Relaxed structures: ZrNb3Ru

In ZrNb3Ru, every Ru atom was replaced by Fe, Co or Os. Each began in the structure of ZrNb3Ru, and the atoms and the lattice relaxed within its symmetry.

ZrNb3Fe (R3m), relaxed in PBEsol (VASP):
{"group": "R3m", "cell": {"a": 4.57, "c": 13.66}, "sites": [["Fe", "3a", 0, 0, 0.9963], ["Nb", "3a", 0, 0, 0.3983], ["Nb", "3a", 0, 0, 0.6102], ["Nb", "3a", 0, 0, 0.8028], ["Zr", "3a", 0, 0, 0.1925]]}

ZrNb3Co (R3m), relaxed in PBEsol (VASP):
{"group": "R3m", "cell": {"a": 4.602, "c": 13.528}, "sites": [["Co", "3a", 0, 0, 0.0042], ["Nb", "3a", 0, 0, 0.1978], ["Nb", "3a", 0, 0, 0.3907], ["Nb", "3a", 0, 0, 0.5996], ["Zr", "3a", 0, 0, 0.8078]]}

ZrNb3Os (R3m), relaxed in PBEsol (VASP):
{"group": "R3m", "cell": {"a": 4.593, "c": 14.067}, "sites": [["Nb", "3a", 0, 0, 0.4002], ["Nb", "3a", 0, 0, 0.6068], ["Nb", "3a", 0, 0, 0.8007], ["Os", "3a", 0, 0, 0.9969], ["Zr", "3a", 0, 0, 0.1953]]}
